Relaxed structures from a DFT study of a Si dangling bond (backed by two Si and one Ge) near the interface of HfO2/SiO2 on Si0.5Ge0.5(001) strained to Si

They can include metastable forms and reference structures, such as a clean host or a free molecule. Learned potentials proposed many of the starting structures, and made any amorphous part.

A periodic cell (Ge40H3Hf33O130Si82, net moment 1 μB), relaxed in HSE06:
288
Lattice="10.8885 0 0 0 10.8885 0 1.0953 -0.3708 38.3968" pbc="T T T"
O 2.86 2.721 0.028
O 8.313 8.115 0.072
Si 9.466 9.253 0.149
Si 4.037 3.84 0.175
Si 1.977 7.047 0.246
Si 4.038 9.43 0.238
Si 1.619 1.703 0.287
Si 7.463 1.77 0.447
Si 9.076 3.572 0.42
Si 7.201 6.973 0.359
Si 0.208 8.092 1.442
Si 2.844 0.074 1.519
Ge 5.597 8.222 1.549
Si 8.478 0.019 1.574
Si 5.638 2.729 1.555
Ge 0.066 2.8 1.634
Si 8.319 5.395 1.648
Si 3.029 5.477 1.575
Si 4.254 1.367 2.926
Si 9.762 6.77 2.926
Ge 1.542 9.498 2.892
Ge 6.942 4.074 3.047
Ge 1.544 4.187 2.964
Ge 4.315 6.827 3.035
Ge 7.016 9.591 2.954
Ge 9.753 1.317 3.09
Si 2.906 2.734 4.299
Si 8.385 8.149 4.289
Si 5.586 0.015 4.353
Si 8.365 2.728 4.407
Si 0.166 5.477 4.402
Si 2.923 8.211 4.361
Ge 0.257 10.833 4.443
Ge 5.642 5.471 4.489
Ge 1.611 1.4 5.803
Ge 6.984 1.353 5.756
Ge 4.186 4.08 5.789
Si 9.722 4.087 5.786
Ge 1.567 6.834 5.756
Ge 7.069 6.863 5.824
Si 4.273 9.542 5.776
Ge 9.673 9.493 5.78
Si 2.954 0.012 7.189
Si 8.356 0.017 7.165
Ge 5.615 2.73 7.176
Si 11.055 2.724 7.181
Si 8.398 5.439 7.193
Si 2.903 5.494 7.189
Si 5.616 8.188 7.186
Ge 11.072 8.157 7.207
Ge 4.269 1.376 8.628
Si 9.697 1.357 8.561
Ge 1.556 4.105 8.564
Ge 6.997 4.106 8.595
Si 4.274 6.81 8.575
Ge 9.699 6.799 8.644
Ge 7.023 9.537 8.576
Ge 1.568 9.555 8.596
Ge 5.681 0.021 10.028
Si 11.003 -0.019 9.955
Si 8.345 2.693 9.962
Si 2.948 2.808 9.986
Si 5.596 5.451 9.983
Si 2.95 8.171 9.966
Si 8.36 8.197 10.024
Ge 11.086 5.433 10.051
Ge 1.548 1.37 11.226
Si 4.3 4.118 11.437
Ge 9.625 4.065 11.4
Ge 6.972 6.807 11.378
Ge 1.596 6.854 11.418
Ge 4.303 9.514 11.402
Si 9.688 9.542 11.433
Ge 7.039 1.389 11.493
Si 2.928 0.089 12.633
Ge 11.046 2.635 12.696
Si 2.982 5.514 12.811
Si 8.303 5.469 12.803
Si 11.056 8.188 12.79
Si 8.341 -0.055 12.903
Si 5.621 2.748 12.864
Ge 5.672 8.17 12.901
Ge 1.554 4.076 14
Ge 1.62 9.609 14.024
Si 4.244 1.315 14.143
Si 9.692 6.822 14.149
Ge 9.745 1.283 14.248
Ge 6.965 4.125 14.295
Ge 4.212 6.879 14.373
Ge 7.035 9.519 14.464
Si 10.893 5.22 15.328
Si 2.639 2.511 15.36
Si 0.551 0.191 15.503
Si 8.697 2.98 15.478
Si 3.272 8.796 15.515
Si 5.058 10.441 15.495
Si 5.852 5.772 15.648
Si 8.264 7.832 15.76
O 1.568 1.402 15.897
O 9.81 4.109 15.921
O 7.061 6.78 16.067
H 0.746 5.864 16.432
O 3.088 3.297 16.71
O 8.16 2.225 16.82
H 5.299 0.031 16.887
O 11.223 10.278 16.916
O 2.512 8.695 16.994
O 5.149 5.408 17.066
O 8.959 8.061 17.239
Si 1.311 9.377 17.864
Si 7.88 2.724 18.33
Si 2.609 3.37 18.254
O 6.491 3.548 18.261
O 10.07 5.912 18.325
O 1.093 3.981 18.371
Si 5.328 4.645 18.466
Si 9.824 7.501 18.504
O 11.258 8.246 18.53
O 9.252 3.476 18.796
O 2.681 1.893 18.876
O 3.837 4.198 18.944
Si 10.533 4.488 18.961
O 1.989 10.255 19.039
O 7.5 1.495 19.28
O 5.943 5.575 19.638
Si 2.087 0.766 19.85
O 9.048 7.758 19.935
O 0.586 1.276 20.221
O 6.69 10.081 20.299
O 10.748 4.711 20.534
Si 7.558 0.551 20.575
O 9.15 0.261 20.778
Si 6.402 5.191 21.144
O 2.958 0.611 21.194
Si 10.412 1.037 21.387
O 7.845 4.538 21.411
Si 9.226 7.992 21.535
Hf 6.023 8.803 21.624
O 5.302 4.164 21.78
O 6.399 6.664 21.84
O 10.389 8.946 21.93
O 7.092 1.218 21.96
O 3.278 5.772 22.003
Hf 9.74 4.471 22.148
O 10.055 2.419 22.23
O 4.179 8.241 22.211
O 9.34 6.579 22.381
O 7.882 8.563 22.355
O 2.871 3.165 22.512
Si 3.91 4.382 22.535
O 1.585 7.714 22.481
O 11.063 0.284 22.666
Si 3.045 7.201 22.703
O 5.445 10.265 22.905
Hf 3.157 1.05 23.109
O 11.3 4.816 23.477
Hf 0.723 9.243 23.454
O 2.619 9.971 23.608
Hf 7.606 6.645 23.652
Hf 6.603 0.86 23.851
O 4.914 1.948 23.902
O 1.604 1.83 24.052
O 3.864 4.615 24.187
O 6.497 5.023 24.159
Hf 10.458 1.553 24.282
O 8.428 1.995 24.332
O 8.879 4.878 24.271
O 3.377 7.225 24.375
O 5.909 7.621 24.376
Hf 1.865 3.841 24.508
Hf 4.47 9.205 24.453
O 11.486 7.838 24.988
Hf 10.45 6.042 25.06
O 8.754 7.449 25.112
O 10.664 10.621 25.064
O 6.243 10.168 25.222
Hf 7.523 3.619 25.346
Hf 5.069 5.932 25.323
O 3.734 0.343 25.394
O 11.026 3.076 25.591
O 1.4 5.495 25.785
O 6.598 1.69 25.855
Hf 4.561 2.2 26.036
O 2.736 3.015 26.222
O 5.609 4.019 26.263
Hf 2.181 7.327 26.339
O 3.734 8.786 26.353
O 6.724 6.279 26.663
O 3.779 6.038 26.838
O 8.633 9.774 26.849
O 9.813 6.004 26.936
Hf 6.851 -0.236 27.083
Hf 8.327 7.589 27.112
Hf 10.553 10.435 27.118
O 1.482 0.781 27.188
O 8.01 3.763 27.241
O 1.307 9.129 27.201
Hf 3.045 10.48 27.239
O 9.954 1.463 27.372
Hf 0.961 2.718 27.492
O 4.716 0.907 27.674
O 6.531 8.834 27.894
Hf 6.537 4.926 28.231
O 10.001 7.94 28.348
O 1.966 6.908 28.394
O 7.283 1.148 28.51
O 10.408 3.921 28.538
O 2.266 3.791 28.649
Hf 8.897 2.502 28.709
O 4.934 3.69 28.802
Hf 3.403 5.475 28.821
O 8.053 6.178 28.88
Hf 9.985 5.866 29.074
O 5.241 6.407 29.177
O 2.801 9.722 29.201
O 10.649 10.332 29.197
Hf 0.859 8.516 29.305
Hf 5.619 1.886 29.535
O 0.944 1.878 29.689
O 7.324 3.473 29.74
Hf 5.792 8.345 29.723
O 5.426 10.498 29.98
O 3.752 1.518 30.224
O 11.088 6.943 30.44
Hf 2.378 2.98 30.535
O 9.289 1.867 30.593
O 2.912 5.115 30.702
O 7.401 8.22 30.707
Hf 10.917 0.49 30.909
Hf 3.629 10.377 30.854
O 9.574 4.63 31.127
O 4.443 8.498 31.232
O 0.936 9.362 31.211
O 5.885 2.488 31.577
Hf 7.955 3.247 31.726
O 1.972 0.853 31.924
O 1.102 3.687 32.013
Si 10.621 4.488 32.338
Si 7.745 8.417 32.271
O 3.552 3.401 32.38
O 7.095 4.923 32.414
O 9.205 7.857 32.522
Hf 11.193 7.868 32.473
O 9.914 0.098 32.606
O 2.435 7.222 32.589
O 7.499 9.963 32.645
Si 4.859 2.603 32.845
Hf 2.556 5.197 32.788
O 7.861 1.719 32.968
O 11.281 5.82 32.95
O 3.234 9.85 33.034
O 6.547 7.596 33.094
O 4.27 1.128 33.21
Si 8.446 0.254 33.255
Si 2.762 0.485 33.32
O 4.768 5.965 33.279
Hf 4.09 7.965 33.295
Si 6.416 5.946 33.427
O 9.845 3.591 33.474
O 5.451 3.31 34.188
O 11.215 8.707 34.27
O 1.925 0.811 34.622
O 2.478 5.207 34.746
O 7.235 5.832 34.832
O 8.293 0.063 34.875
Si 10.025 3.425 35.131
O 3.454 7.621 35.148
O 11.536 2.876 35.53
O 8.822 2.487 35.617
O 9.3 7.443 35.584
O 3.513 2.521 35.679
Si 5.137 2.781 35.714
O 9.662 4.89 35.693
Si 10.79 8.125 35.703
O 6.222 1.556 35.833
Si 1.989 1.931 35.802
Si 8.515 6.048 35.82
Si 2.483 6.455 35.768
Si 7.831 1.228 35.892
O 11.867 6.978 36.059
O 5.472 3.769 36.969
O 10.842 9.197 36.953
O 1.945 1.165 37.226
O 2.906 5.887 37.23
O 7.864 5.998 37.303
O 8.133 0.754 37.395
H 5.735 9.61 37.393
O 4.008 7.948 38.225

A periodic cell (Ge40H3Hf33O130Si82, charge -1), relaxed in HSE06:
288
Lattice="10.8885 0 0 0 10.8885 0 1.0953 -0.3708 38.3968" pbc="T T T"
O 2.848 2.721 0.018
Si 9.155 3.672 0.101
O 8.307 8.115 0.074
Si 4.031 3.831 0.191
Si 9.449 9.264 0.171
Si 1.581 1.733 0.301
Si 1.964 7.052 0.266
Si 4.03 9.431 0.257
Si 7.55 1.882 0.431
Si 7.228 6.939 0.38
Si 2.824 0.087 1.519
Si 5.658 2.73 1.548
Si 0.189 8.09 1.458
Ge 5.601 8.207 1.546
Si 8.459 0.057 1.562
Ge 10.858 2.844 1.577
Si 8.351 5.308 1.599
Si 3.01 5.468 1.587
Si 4.251 1.378 2.915
Ge 1.501 4.159 2.941
Si 9.726 6.741 2.907
Ge 1.528 9.504 2.896
Ge 7.011 9.603 2.939
Ge 6.933 4.1 3.037
Ge 4.303 6.827 3.037
Ge 9.762 1.332 3.072
Si 5.573 0.016 4.343
Si 2.886 2.733 4.285
Si 8.37 8.144 4.272
Si 8.351 2.73 4.385
Si 0.15 5.471 4.389
Si 2.909 8.213 4.36
Ge 0.234 10.836 4.44
Ge 5.624 5.465 4.49
Ge 6.976 1.356 5.743
Ge 1.55 6.827 5.747
Ge 1.598 1.398 5.797
Ge 4.162 4.08 5.784
Si 9.704 4.084 5.776
Ge 7.05 6.866 5.817
Si 4.261 9.544 5.773
Ge 9.656 9.486 5.771
Si 2.941 0.013 7.185
Si 8.342 0.015 7.156
Ge 5.601 2.729 7.164
Si 11.04 2.723 7.174
Si 8.383 5.439 7.184
Si 2.884 5.492 7.186
Si 5.603 8.189 7.184
Ge 11.057 8.152 7.199
Ge 4.258 1.378 8.624
Si 9.682 1.355 8.555
Ge 1.538 4.104 8.562
Ge 6.982 4.104 8.588
Si 4.259 6.809 8.571
Ge 9.685 6.797 8.639
Ge 7.01 9.539 8.574
Ge 1.554 9.552 8.59
Ge 5.668 0.022 10.028
Si 10.99 -0.02 9.951
Si 8.33 2.692 9.958
Si 2.935 2.808 9.983
Si 5.582 5.449 9.979
Si 2.936 8.17 9.963
Si 8.348 8.197 10.021
Ge 11.07 5.432 10.05
Ge 1.535 1.368 11.223
Si 4.287 4.117 11.436
Ge 9.611 4.063 11.4
Ge 6.959 6.806 11.375
Ge 1.582 6.853 11.417
Ge 4.289 9.514 11.401
Si 9.675 9.541 11.432
Ge 7.026 1.389 11.493
Si 2.914 0.088 12.634
Ge 11.035 2.635 12.696
Si 2.97 5.513 12.812
Si 8.29 5.468 12.803
Si 11.044 8.189 12.791
Si 8.331 -0.054 12.904
Si 5.609 2.748 12.865
Ge 5.659 8.168 12.901
Ge 1.544 4.074 14.004
Ge 1.607 9.608 14.029
Si 4.232 1.315 14.143
Si 9.68 6.821 14.15
Ge 9.735 1.284 14.253
Ge 6.954 4.125 14.299
Ge 4.202 6.877 14.377
Ge 7.025 9.517 14.464
Si 10.882 5.22 15.329
Si 2.63 2.511 15.363
Si 0.542 0.194 15.509
Si 8.688 2.982 15.482
Si 3.262 8.795 15.517
Si 5.048 10.44 15.495
Si 5.844 5.773 15.652
Si 8.255 7.831 15.762
O 1.559 1.404 15.91
O 9.799 4.112 15.933
O 7.053 6.78 16.081
H 0.732 5.866 16.435
O 3.084 3.293 16.719
O 8.153 2.23 16.83
H 5.286 0.029 16.888
O 11.216 10.285 16.929
O 2.507 8.701 17.003
O 5.147 5.406 17.076
O 8.952 8.059 17.246
Si 1.306 9.382 17.871
Si 7.879 2.727 18.34
Si 2.607 3.37 18.261
O 6.489 3.549 18.283
O 10.069 5.916 18.341
O 1.091 3.982 18.383
Si 5.325 4.648 18.475
Si 9.82 7.506 18.509
O 11.253 8.251 18.54
O 9.251 3.477 18.809
O 2.679 1.895 18.892
O 3.834 4.199 18.954
Si 10.531 4.49 18.971
O 1.983 10.257 19.052
O 7.503 1.496 19.292
O 5.938 5.58 19.65
Si 2.085 0.767 19.864
O 9.046 7.766 19.944
O 0.584 1.278 20.238
O 6.689 10.085 20.314
O 10.749 4.71 20.546
Si 7.557 0.555 20.588
O 9.149 0.263 20.794
O 2.955 0.612 21.209
Si 6.404 5.196 21.154
Si 10.41 1.04 21.403
O 7.847 4.541 21.42
Si 9.227 7.997 21.543
Hf 6.024 8.807 21.64
O 5.304 4.17 21.793
O 6.404 6.67 21.849
O 10.393 8.947 21.941
O 7.091 1.222 21.973
O 3.279 5.776 22.014
O 10.055 2.423 22.244
Hf 9.742 4.475 22.161
O 4.178 8.245 22.21
O 9.339 6.582 22.388
O 7.886 8.57 22.367
O 2.876 3.168 22.525
Si 3.912 4.387 22.547
O 1.586 7.717 22.494
O 11.059 0.285 22.682
Si 3.047 7.207 22.713
O 5.442 10.272 22.919
Hf 3.162 1.052 23.124
O 11.303 4.818 23.488
Hf 0.723 9.246 23.469
O 2.619 9.972 23.62
Hf 7.611 6.652 23.664
Hf 6.606 0.865 23.867
O 4.919 1.954 23.916
O 1.606 1.832 24.061
O 3.865 4.623 24.197
O 6.5 5.03 24.165
Hf 10.461 1.555 24.301
O 8.431 1.998 24.343
O 8.883 4.883 24.282
O 3.382 7.233 24.383
O 5.912 7.629 24.382
Hf 1.868 3.843 24.521
Hf 4.471 9.213 24.471
O 11.49 7.84 25.001
Hf 10.453 6.044 25.076
O 8.76 7.455 25.122
O 10.665 10.621 25.078
O 6.248 10.173 25.235
Hf 5.075 5.937 25.333
O 3.739 0.345 25.401
Hf 7.525 3.625 25.357
O 11.032 3.08 25.602
O 1.406 5.498 25.796
O 6.603 1.694 25.867
Hf 4.567 2.201 26.053
O 2.742 3.016 26.231
O 5.612 4.023 26.265
Hf 2.186 7.33 26.355
O 3.738 8.79 26.367
O 6.731 6.28 26.668
O 3.785 6.042 26.846
O 9.818 6.01 26.949
O 8.635 9.78 26.865
Hf 6.85 -0.231 27.101
Hf 8.333 7.593 27.128
Hf 10.555 10.438 27.137
O 1.486 0.783 27.191
O 8.016 3.768 27.248
O 1.311 9.131 27.213
Hf 3.047 10.482 27.257
O 9.958 1.467 27.383
Hf 0.967 2.72 27.512
O 4.726 0.901 27.681
O 6.531 8.835 27.899
Hf 6.546 4.929 28.242
O 1.981 6.917 28.407
O 10.004 7.946 28.363
O 7.292 1.156 28.521
O 10.416 3.927 28.541
Hf 8.905 2.509 28.729
O 2.275 3.796 28.656
O 4.946 3.69 28.8
Hf 3.412 5.478 28.836
O 8.055 6.191 28.886
Hf 9.986 5.866 29.101
O 5.252 6.406 29.183
O 2.8 9.738 29.216
O 10.654 10.339 29.209
Hf 0.861 8.52 29.324
Hf 5.632 1.898 29.556
O 0.953 1.879 29.686
Hf 5.799 8.346 29.733
O 7.337 3.483 29.752
O 5.444 10.504 29.989
O 3.761 1.525 30.225
O 11.101 6.941 30.445
Hf 2.382 2.982 30.547
O 9.306 1.88 30.604
O 2.928 5.112 30.71
O 7.411 8.225 30.709
Hf 10.924 0.493 30.93
Hf 3.649 10.386 30.866
O 9.58 4.657 31.102
O 4.441 8.496 31.223
O 0.92 9.363 31.226
O 5.881 2.518 31.58
Hf 7.969 3.255 31.758
O 1.976 0.856 31.927
O 1.094 3.694 32.002
Si 10.612 4.494 32.33
Si 7.746 8.409 32.278
O 3.539 3.395 32.396
O 7.099 4.932 32.426
O 9.203 7.839 32.524
Hf 11.192 7.871 32.501
O 9.907 0.102 32.612
O 2.431 7.223 32.592
O 7.503 9.951 32.657
Hf 2.548 5.196 32.806
O 7.835 1.697 32.942
Si 4.858 2.609 32.855
O 11.279 5.819 32.953
O 3.241 9.848 33.02
O 6.533 7.596 33.083
O 4.281 1.119 33.185
Si 8.44 0.25 33.271
Si 2.771 0.482 33.323
O 4.759 5.962 33.277
Hf 4.087 7.961 33.305
O 9.806 3.587 33.429
Si 6.407 5.948 33.438
O 5.451 3.312 34.194
O 11.199 8.726 34.278
O 1.946 0.779 34.632
O 2.479 5.224 34.753
O 7.205 5.863 34.848
O 8.282 0.072 34.885
Si 10.01 3.433 35.127
O 3.448 7.631 35.147
O 11.54 2.863 35.407
O 8.768 2.515 35.541
O 9.655 4.933 35.585
O 9.281 7.472 35.583
O 3.502 2.53 35.651
Si 5.126 2.78 35.727
Si 10.773 8.144 35.72
O 6.202 1.547 35.829
Si 1.978 1.934 35.789
Si 8.509 6.066 35.818
Si 2.473 6.469 35.783
Si 7.82 1.245 35.905
O 11.855 6.992 36.044
O 5.461 3.768 36.975
O 10.836 9.206 36.968
O 1.933 1.186 37.215
O 2.895 5.904 37.238
O 7.887 5.988 37.305
O 8.147 0.811 37.402
H 5.72 9.608 37.406
O 3.997 7.95 38.239

A periodic cell (Ge40H3Hf33O130Si82, charge +1), relaxed in HSE06:
288
Lattice="10.8885 0 0 0 10.8885 0 1.0953 -0.3708 38.3968" pbc="T T T"
O 2.784 2.765 0.072
O 8.289 8.159 0.074
Si 9.459 9.28 0.128
Si 3.988 3.861 0.168
Si 1.962 7.067 0.226
Si 3.99 9.482 0.22
Si 1.562 1.724 0.296
Si 7.129 7.063 0.321
Si 7.358 1.705 0.466
Si 8.908 3.556 0.756
Si 0.201 8.113 1.428
Si 2.801 0.099 1.53
Si 5.562 2.704 1.541
Ge 5.555 8.291 1.543
Si 8.481 0.022 1.596
Si 3.017 5.503 1.567
Si 8.291 5.556 1.649
Ge 10.922 2.814 1.71
Si 4.231 1.349 2.949
Ge 1.57 9.463 2.893
Ge 7.031 3.969 2.971
Ge 1.563 4.205 2.979
Ge 4.35 6.812 3.01
Si 9.793 6.81 2.954
Ge 7.02 9.592 2.965
Ge 9.778 1.254 3.144
Si 2.911 2.734 4.311
Si 8.4 8.168 4.308
Si 5.591 0.01 4.364
Si 8.406 2.682 4.447
Si 0.178 5.477 4.416
Ge 5.721 5.461 4.439
Si 2.962 8.18 4.367
Ge 0.308 10.787 4.471
Ge 6.986 1.338 5.779
Ge 1.631 1.395 5.818
Ge 4.245 4.072 5.758
Si 9.742 4.084 5.8
Ge 1.587 6.83 5.765
Ge 7.105 6.85 5.823
Si 4.288 9.529 5.784
Ge 9.694 9.487 5.808
Si 2.973 0.002 7.198
Si 8.375 0.013 7.182
Ge 5.628 2.725 7.193
Si 11.074 2.715 7.193
Si 8.419 5.429 7.209
Si 2.948 5.49 7.172
Ge 11.09 8.145 7.226
Si 5.632 8.171 7.186
Ge 4.288 1.361 8.639
Si 9.715 1.352 8.575
Ge 1.599 4.093 8.552
Ge 7.015 4.099 8.607
Si 4.297 6.8 8.582
Ge 1.587 9.549 8.607
Ge 7.049 9.514 8.578
Ge 9.724 6.782 8.659
Ge 5.705 0.005 10.03
Si 11.022 -0.027 9.966
Si 8.363 2.685 9.972
Si 2.97 2.795 9.995
Si 5.616 5.443 9.995
Si 2.969 8.163 9.972
Si 8.382 8.181 10.035
Ge 11.123 5.416 10.05
Ge 1.566 1.361 11.233
Si 4.32 4.107 11.445
Ge 9.651 4.055 11.402
Ge 1.618 6.844 11.422
Ge 6.991 6.797 11.389
Ge 4.324 9.504 11.407
Si 9.707 9.531 11.441
Ge 7.059 1.377 11.498
Si 2.949 0.08 12.637
Ge 11.063 2.624 12.704
Si 3.002 5.504 12.816
Si 8.326 5.457 12.81
Si 11.076 8.176 12.794
Si 8.359 -0.067 12.909
Si 5.641 2.736 12.87
Ge 5.69 8.162 12.908
Ge 1.571 4.068 14.002
Ge 1.639 9.598 14.023
Si 4.262 1.306 14.148
Si 9.711 6.813 14.154
Ge 9.76 1.272 14.251
Ge 6.984 4.114 14.302
Ge 4.228 6.873 14.375
Ge 7.052 9.51 14.471
Si 10.912 5.211 15.335
Si 2.654 2.503 15.363
Si 0.566 0.177 15.503
Si 8.715 2.966 15.487
Si 3.286 8.787 15.522
Si 5.075 10.432 15.502
Si 5.864 5.764 15.651
Si 8.281 7.822 15.764
O 1.583 1.389 15.887
O 9.828 4.097 15.916
O 7.078 6.768 16.057
H 0.77 5.855 16.434
O 3.094 3.294 16.708
O 8.181 2.205 16.822
H 5.322 0.024 16.89
O 11.235 10.262 16.909
O 2.523 8.685 16.993
O 5.145 5.415 17.061
O 8.973 8.056 17.236
Si 1.321 9.366 17.869
O 6.51 3.562 18.215
Si 7.887 2.723 18.328
Si 2.616 3.364 18.256
O 10.077 5.904 18.313
O 1.101 3.978 18.369
Si 5.337 4.642 18.458
Si 9.833 7.491 18.507
O 11.268 8.234 18.529
O 9.262 3.469 18.791
O 2.686 1.883 18.867
O 3.85 4.187 18.938
Si 10.54 4.484 18.962
O 1.996 10.251 19.035
O 7.478 1.511 19.285
O 5.952 5.566 19.631
Si 2.09 0.763 19.849
O 9.051 7.749 19.93
O 0.589 1.274 20.213
O 6.688 10.083 20.29
O 10.751 4.714 20.532
Si 7.554 0.552 20.57
O 9.149 0.267 20.754
Si 6.399 5.189 21.143
O 2.96 0.609 21.191
Si 10.409 1.037 21.375
O 7.843 4.537 21.409
Si 9.223 7.99 21.531
Hf 6.019 8.806 21.617
O 5.298 4.162 21.776
O 6.392 6.664 21.834
O 10.385 8.948 21.918
O 7.096 1.212 21.96
O 3.275 5.771 21.998
Hf 9.736 4.471 22.145
O 10.051 2.419 22.219
O 4.176 8.241 22.211
O 7.877 8.562 22.345
O 9.337 6.579 22.38
O 2.865 3.164 22.507
Si 3.905 4.38 22.531
O 1.581 7.714 22.473
O 11.057 0.284 22.657
Si 3.04 7.2 22.698
O 5.441 10.266 22.899
Hf 3.152 1.052 23.107
Hf 0.718 9.244 23.444
O 11.294 4.817 23.472
Hf 7.598 6.645 23.645
O 2.613 9.972 23.603
Hf 6.597 0.86 23.848
O 4.909 1.949 23.897
O 1.597 1.832 24.048
O 3.858 4.612 24.184
O 6.489 5.023 24.158
Hf 10.451 1.555 24.271
O 8.422 1.998 24.328
O 8.873 4.877 24.265
O 3.369 7.222 24.371
O 5.902 7.619 24.372
Hf 4.464 9.203 24.444
Hf 1.858 3.842 24.503
Hf 10.443 6.044 25.05
O 11.479 7.84 24.98
O 8.745 7.45 25.106
O 10.656 10.624 25.056
O 6.232 10.169 25.218
Hf 7.518 3.621 25.342
Hf 5.06 5.933 25.319
O 3.724 0.349 25.389
O 11.017 3.078 25.585
O 1.391 5.496 25.781
O 6.59 1.691 25.852
Hf 4.553 2.206 26.028
O 2.726 3.018 26.22
O 5.602 4.023 26.265
Hf 2.172 7.329 26.33
O 3.724 8.788 26.345
O 6.712 6.285 26.664
O 3.77 6.041 26.837
O 8.625 9.775 26.841
O 9.801 6.004 26.928
Hf 6.844 -0.234 27.074
Hf 8.315 7.593 27.102
Hf 10.544 10.437 27.105
O 1.471 0.785 27.189
O 7.999 3.765 27.24
O 1.298 9.132 27.193
Hf 3.037 10.485 27.227
O 9.943 1.464 27.368
Hf 0.949 2.722 27.482
O 4.701 0.917 27.672
O 6.522 8.839 27.892
Hf 6.523 4.93 28.226
O 9.994 7.941 28.337
O 1.946 6.904 28.387
O 7.267 1.147 28.508
O 10.394 3.922 28.541
O 2.251 3.793 28.649
Hf 8.881 2.502 28.699
O 4.918 3.697 28.806
Hf 3.391 5.476 28.813
O 8.047 6.175 28.88
Hf 9.978 5.872 29.053
O 5.227 6.414 29.178
O 2.793 9.717 29.191
O 10.638 10.332 29.19
Hf 0.851 8.519 29.292
Hf 5.599 1.882 29.524
O 0.928 1.882 29.694
O 7.306 3.47 29.736
Hf 5.777 8.353 29.716
O 5.402 10.5 29.976
O 3.734 1.519 30.23
O 11.07 6.95 30.439
Hf 2.364 2.984 30.532
O 9.267 1.861 30.589
O 2.891 5.122 30.7
O 7.388 8.234 30.704
Hf 3.603 10.377 30.846
Hf 10.902 0.492 30.896
O 9.559 4.611 31.159
O 4.433 8.506 31.24
O 0.942 9.367 31.201
O 5.877 2.466 31.582
Hf 7.937 3.245 31.707
O 1.955 0.857 31.929
O 1.098 3.688 32.028
Si 7.735 8.432 32.265
O 3.552 3.411 32.376
Si 10.617 4.486 32.359
O 7.075 4.92 32.407
Hf 11.183 7.871 32.45
O 9.196 7.877 32.525
O 9.91 0.098 32.604
O 2.427 7.228 32.589
O 7.486 9.978 32.647
Si 4.848 2.598 32.841
Hf 2.551 5.203 32.776
O 7.873 1.741 32.991
O 11.274 5.828 32.954
O 3.215 9.856 33.048
O 6.543 7.604 33.093
Si 8.445 0.264 33.247
O 4.246 1.138 33.236
Si 2.74 0.49 33.322
O 4.761 5.973 33.283
Hf 4.08 7.976 33.285
Si 6.409 5.954 33.413
O 9.868 3.604 33.525
O 5.439 3.299 34.194
O 11.22 8.706 34.262
O 1.897 0.831 34.625
O 2.467 5.202 34.747
O 7.242 5.829 34.817
O 8.3 0.068 34.873
Si 10.027 3.439 35.163
O 3.449 7.625 35.153
O 11.529 2.896 35.61
O 9.302 7.446 35.591
O 3.511 2.498 35.717
O 8.841 2.487 35.678
Si 5.132 2.771 35.712
Si 10.795 8.128 35.688
Si 1.977 1.933 35.812
O 9.646 4.888 35.763
Si 8.505 6.058 35.812
Si 2.48 6.457 35.754
Si 7.841 1.226 35.888
O 6.234 1.563 35.863
O 11.867 6.985 36.077
O 10.841 9.21 36.941
O 5.449 3.762 36.977
O 1.909 1.163 37.244
O 2.906 5.889 37.227
O 7.818 6.043 37.291
O 8.153 0.716 37.391
H 5.701 9.658 37.381
O 3.989 7.973 38.218
